Relaxed surfaces of Mn7Fe (Fm-3m)

Miller indices refer to the conventional cell with roughly a = 7.0 Å. A slab's termination, or an adsorbate's site, needn't be the most stable one. Unless it was free, the lattice is the bulk crystal's, which may come from another functional.

A (111) slab (3 Fe and 21 Mn atoms, net moment 13.1 μB), relaxed in RPBE with the first 12 atoms held:
24
Lattice="5.0753 0 0 2.3979 4.4732 0 0 0 24.7206" pbc="T T F"
Mn 2.741 1.64 5.672
Mn 5.282 1.642 5.878
Mn 3.943 3.879 5.878
Mn 6.454 3.863 5.911
Mn 1.353 0.81 7.935
Mn 3.865 0.805 8.003
Mn 2.536 3.026 8.003
Fe 5.062 3.03 7.979
Mn 0 0 10.066
Mn 2.538 0 10.066
Mn 1.199 2.237 10.066
Mn 3.737 2.237 10.066
Fe 2.479 1.484 12.144
Mn 5.035 1.497 12.149
Mn 3.699 3.731 12.149
Mn 6.213 3.719 12.125
Mn 3.741 0.701 14.174
Mn 2.385 2.966 14.174
Mn 1.22 0.73 14.254
Mn 4.941 2.957 14.291
Fe 6.868 4.111 16.214
Mn 3.121 1.868 16.273
Mn 5.658 1.863 16.414
Mn 4.315 4.106 16.414

A (111) slab with N added as an adsorbate (9 Fe, 63 Mn and 1 N atoms, net moment 34.8 μB), relaxed in RPBE with the first 36 atoms held:
73
Lattice="7.4732 4.4732 0 -0.2796 8.9463 0 0 0 24.7206" pbc="T T F"
Mn 0.532 1.831 5.807
Mn 4.263 4.077 5.807
Mn 2.93 6.304 5.807
Mn 1.586 8.55 5.807
Mn 6.661 8.55 5.807
Mn 5.328 10.777 5.807
Mn 3.071 1.838 5.933
Mn 0.393 6.311 5.933
Mn 5.469 6.311 5.933
Fe 1.743 4.081 5.998
Fe 6.818 4.081 5.998
Fe 4.141 8.554 5.998
Mn 4.869 2.914 7.924
Mn 2.191 7.387 7.924
Mn 7.266 7.387 7.924
Mn 1.15 0.689 7.968
Mn 2.315 2.922 8.028
Mn 0.992 5.133 8.028
Mn 6.067 5.133 8.028
Mn 3.548 5.162 7.968
Mn 4.713 7.396 8.028
Mn 3.39 9.606 8.028
Mn 5.946 9.635 7.968
Mn 7.111 11.869 8.028
Fe 2.398 1.435 10.066
Mn 1.059 3.672 10.066
Mn 3.597 3.672 10.066
Mn 6.134 3.672 10.066
Mn 2.258 5.908 10.066
Fe 4.796 5.908 10.066
Mn 7.333 5.908 10.066
Mn 0.919 8.145 10.066
Mn 3.457 8.145 10.066
Mn 5.995 8.145 10.066
Mn 4.656 10.382 10.066
Fe 7.194 10.382 10.066
Mn 3.649 2.188 12.127
Mn 2.327 4.431 12.139
Mn 0.975 6.656 12.127
Mn 6.047 6.657 12.115
Mn 4.72 8.908 12.134
Mn 7.124 13.37 12.134
Mn 1.097 2.19 12.164
Mn 4.842 4.406 12.15
Mn 3.493 6.659 12.15
Mn 2.166 8.885 12.159
Mn 7.244 8.878 12.164
Mn 5.897 11.131 12.159
Mn 2.466 2.997 14.206
Fe 4.982 2.998 14.245
Mn 1.128 5.23 14.206
Mn 6.201 5.232 14.161
Mn -0.21 7.445 14.207
Fe 2.319 7.448 14.245
Mn 4.863 7.467 14.161
Mn 3.506 9.717 14.207
Mn 1.266 0.758 14.306
Mn 3.679 5.24 14.299
Fe 7.371 7.45 14.263
Mn 6.062 9.704 14.305
Mn 1.23 3.774 16.273
Mn 5.054 6.063 16.342
Mn 3.688 8.313 16.252
Mn 6.112 12.743 16.252
Mn 0.06 1.553 16.37
Mn 3.811 3.816 16.379
Mn 2.485 6.029 16.379
Mn 1.213 8.255 16.366
Mn 6.192 8.266 16.37
Mn 4.891 10.589 16.366
Mn 2.625 1.614 16.518
Mn -0.015 6.024 16.518
N 3.813 5.321 17.37

A (111) slab with N added as an adsorbate (9 Fe, 63 Mn and 1 N atoms, net moment 35.9 μB), relaxed in RPBE with the first 36 atoms held:
73
Lattice="7.4732 4.4732 0 -0.2796 8.9463 0 0 0 24.7206" pbc="T T F"
Mn 0.532 1.831 5.807
Mn 4.263 4.077 5.807
Mn 2.93 6.304 5.807
Mn 1.586 8.55 5.807
Mn 6.661 8.55 5.807
Mn 5.328 10.777 5.807
Mn 3.071 1.838 5.933
Mn 0.393 6.311 5.933
Mn 5.469 6.311 5.933
Fe 1.743 4.081 5.998
Fe 6.818 4.081 5.998
Fe 4.141 8.554 5.998
Mn 4.869 2.914 7.924
Mn 2.191 7.387 7.924
Mn 7.266 7.387 7.924
Mn 1.15 0.689 7.968
Mn 2.315 2.922 8.028
Mn 0.992 5.133 8.028
Mn 6.067 5.133 8.028
Mn 3.548 5.162 7.968
Mn 4.713 7.396 8.028
Mn 3.39 9.606 8.028
Mn 5.946 9.635 7.968
Mn 7.111 11.869 8.028
Fe 2.398 1.435 10.066
Mn 1.059 3.672 10.066
Mn 3.597 3.672 10.066
Mn 6.134 3.672 10.066
Mn 2.258 5.908 10.066
Fe 4.796 5.908 10.066
Mn 7.333 5.908 10.066
Mn 0.919 8.145 10.066
Mn 3.457 8.145 10.066
Mn 5.995 8.145 10.066
Mn 4.656 10.382 10.066
Fe 7.194 10.382 10.066
Mn 3.65 2.189 12.11
Mn 2.314 4.429 12.147
Mn 0.972 6.658 12.145
Mn 3.494 6.663 12.15
Mn 6.051 6.656 12.11
Mn 2.169 8.878 12.15
Mn 4.724 8.904 12.126
Mn 7.115 13.366 12.147
Mn 1.096 2.177 12.156
Mn 4.834 4.411 12.156
Mn 7.248 8.879 12.159
Mn 5.895 11.139 12.159
Fe -0.09 2.973 14.236
Mn 2.46 2.987 14.185
Fe 4.976 2.989 14.236
Mn 6.192 5.23 14.185
Mn 1.115 5.253 14.239
Mn -0.198 7.447 14.239
Mn 4.873 7.463 14.166
Mn 3.525 9.715 14.166
Mn 3.661 5.254 14.286
Fe 2.318 7.463 14.258
Mn 1.006 9.69 14.286
Mn 6.069 9.709 14.261
Mn 3.714 8.299 16.246
Mn 0.129 1.551 16.342
Mn 1.287 3.787 16.274
Mn 6.343 3.818 16.274
Mn 3.826 3.854 16.342
Mn 6.275 8.318 16.327
Mn 4.941 10.547 16.327
Mn -0.066 6.036 16.513
Mn 2.493 6.07 16.464
Mn 5.019 6.086 16.466
Mn 1.173 8.275 16.464
Mn 2.381 10.494 16.466
N 1.199 6.793 17.507

A (111) slab with N added as an adsorbate (9 Fe, 63 Mn and 1 N atoms, net moment 34.9 μB), relaxed in RPBE with the first 36 atoms held:
73
Lattice="7.4732 4.4732 0 -0.2796 8.9463 0 0 0 24.7206" pbc="T T F"
Mn 2.741 1.64 5.672
Mn 0.063 6.114 5.672
Mn 5.138 6.114 5.672
Mn 0.206 1.642 5.878
Mn 1.379 3.863 5.911
Mn 3.943 3.879 5.878
Mn 6.454 3.863 5.911
Mn 2.604 6.115 5.878
Mn 3.777 8.336 5.911
Mn 1.265 8.352 5.878
Mn 6.341 8.352 5.878
Mn 5.002 10.589 5.878
Mn 1.353 0.81 7.935
Mn 3.751 5.283 7.935
Mn 6.149 9.756 7.935
Fe -0.013 3.03 7.979
Mn 2.536 3.026 8.003
Fe 5.062 3.03 7.979
Mn 1.187 5.279 8.003
Mn 6.263 5.279 8.003
Mn -0.142 7.499 8.003
Fe 2.385 7.503 7.979
Mn 4.934 7.499 8.003
Mn 3.585 9.752 8.003
Mn 0 0 10.066
Mn 1.199 2.237 10.066
Mn 3.737 2.237 10.066
Mn -0.14 4.473 10.066
Mn 2.398 4.473 10.066
Mn 4.936 4.473 10.066
Mn 1.059 6.71 10.066
Mn 3.597 6.71 10.066
Mn 6.134 6.71 10.066
Mn 2.258 8.946 10.066
Mn 4.796 8.946 10.066
Mn 5.995 11.183 10.066
Mn -0.036 1.498 12.148
Fe 2.486 1.488 12.125
Mn 1.14 3.722 12.119
Mn 6.215 3.72 12.134
Fe 4.877 5.95 12.144
Mn 1.024 8.206 12.148
Mn 3.54 8.193 12.119
Fe 7.269 10.434 12.144
Mn 3.703 3.732 12.156
Mn 2.359 5.973 12.153
Mn 6.099 8.204 12.153
Mn 4.759 10.447 12.156
Mn 1.229 0.736 14.235
Mn 2.363 2.97 14.163
Mn 1.037 5.178 14.168
Mn 6.143 5.159 14.196
Mn 4.774 7.414 14.168
Mn 3.455 9.625 14.163
Mn 7.17 11.923 14.196
Mn 4.916 2.943 14.31
Mn 3.595 5.186 14.266
Mn 2.237 7.414 14.294
Mn 7.312 7.415 14.294
Mn 5.99 9.665 14.266
Mn 3.006 1.799 16.235
Fe 1.617 4.018 16.182
Fe 4.026 8.473 16.182
Fe 6.618 3.961 16.31
Mn 5.372 6.249 16.258
Mn 0.292 6.255 16.258
Mn 2.814 6.28 16.417
Mn 6.585 8.459 16.417
Mn 0.493 1.785 16.463
Mn 4.135 4.022 16.465
Mn 1.527 8.538 16.463
Mn 5.219 10.691 16.465
N 0.352 0.211 17.382

A (111) slab (9 Fe and 63 Mn atoms, net moment 39.5 μB), relaxed in RPBE with the first 36 atoms held:
72
Lattice="7.4732 4.4732 0 -0.2796 8.9463 0 0 0 24.7206" pbc="T T F"
Mn 0.532 1.831 5.807
Mn 4.263 4.077 5.807
Mn 2.93 6.304 5.807
Mn 1.586 8.55 5.807
Mn 6.661 8.55 5.807
Mn 5.328 10.777 5.807
Mn 3.071 1.838 5.933
Mn 0.393 6.311 5.933
Mn 5.469 6.311 5.933
Fe 1.743 4.081 5.998
Fe 6.818 4.081 5.998
Fe 4.141 8.554 5.998
Mn 4.869 2.914 7.924
Mn 2.191 7.387 7.924
Mn 7.266 7.387 7.924
Mn 1.15 0.689 7.968
Mn 2.315 2.922 8.028
Mn 0.992 5.133 8.028
Mn 6.067 5.133 8.028
Mn 3.548 5.162 7.968
Mn 4.713 7.396 8.028
Mn 3.39 9.606 8.028
Mn 5.946 9.635 7.968
Mn 7.111 11.869 8.028
Fe 2.398 1.435 10.066
Mn 1.059 3.672 10.066
Mn 3.597 3.672 10.066
Mn 6.134 3.672 10.066
Mn 2.258 5.908 10.066
Fe 4.796 5.908 10.066
Mn 7.333 5.908 10.066
Mn 0.919 8.145 10.066
Mn 3.457 8.145 10.066
Mn 5.995 8.145 10.066
Mn 4.656 10.382 10.066
Fe 7.194 10.382 10.066
Mn 1.105 2.192 12.15
Mn 3.657 2.188 12.125
Mn 2.328 4.431 12.141
Mn 7.402 4.432 12.141
Mn 0.978 6.662 12.125
Mn 6.055 6.662 12.127
Mn 4.725 8.903 12.141
Mn 7.249 8.885 12.15
Mn 4.851 4.411 12.153
Mn 3.502 6.665 12.153
Mn 2.173 8.884 12.151
Mn 5.899 11.138 12.151
Fe -0.071 2.996 14.236
Mn 2.482 2.991 14.202
Fe 5.003 2.994 14.24
Mn 1.132 5.247 14.202
Mn 6.205 5.247 14.206
Mn -0.197 7.467 14.2
Fe 2.325 7.468 14.24
Mn 4.879 7.463 14.206
Mn 3.531 9.718 14.2
Mn 1.294 0.776 14.279
Mn 3.69 5.247 14.284
Mn 6.091 9.721 14.279
Mn 0.175 1.625 16.342
Mn 1.346 3.843 16.289
Mn 3.91 3.859 16.346
Mn 2.57 6.096 16.346
Mn 1.23 8.332 16.341
Mn 3.742 8.317 16.291
Mn 6.311 8.333 16.342
Mn 4.967 10.567 16.341
Mn 6.141 12.788 16.291
Mn 0.029 6.097 16.526
Mn 5.108 6.096 16.538
Mn 2.43 10.565 16.526
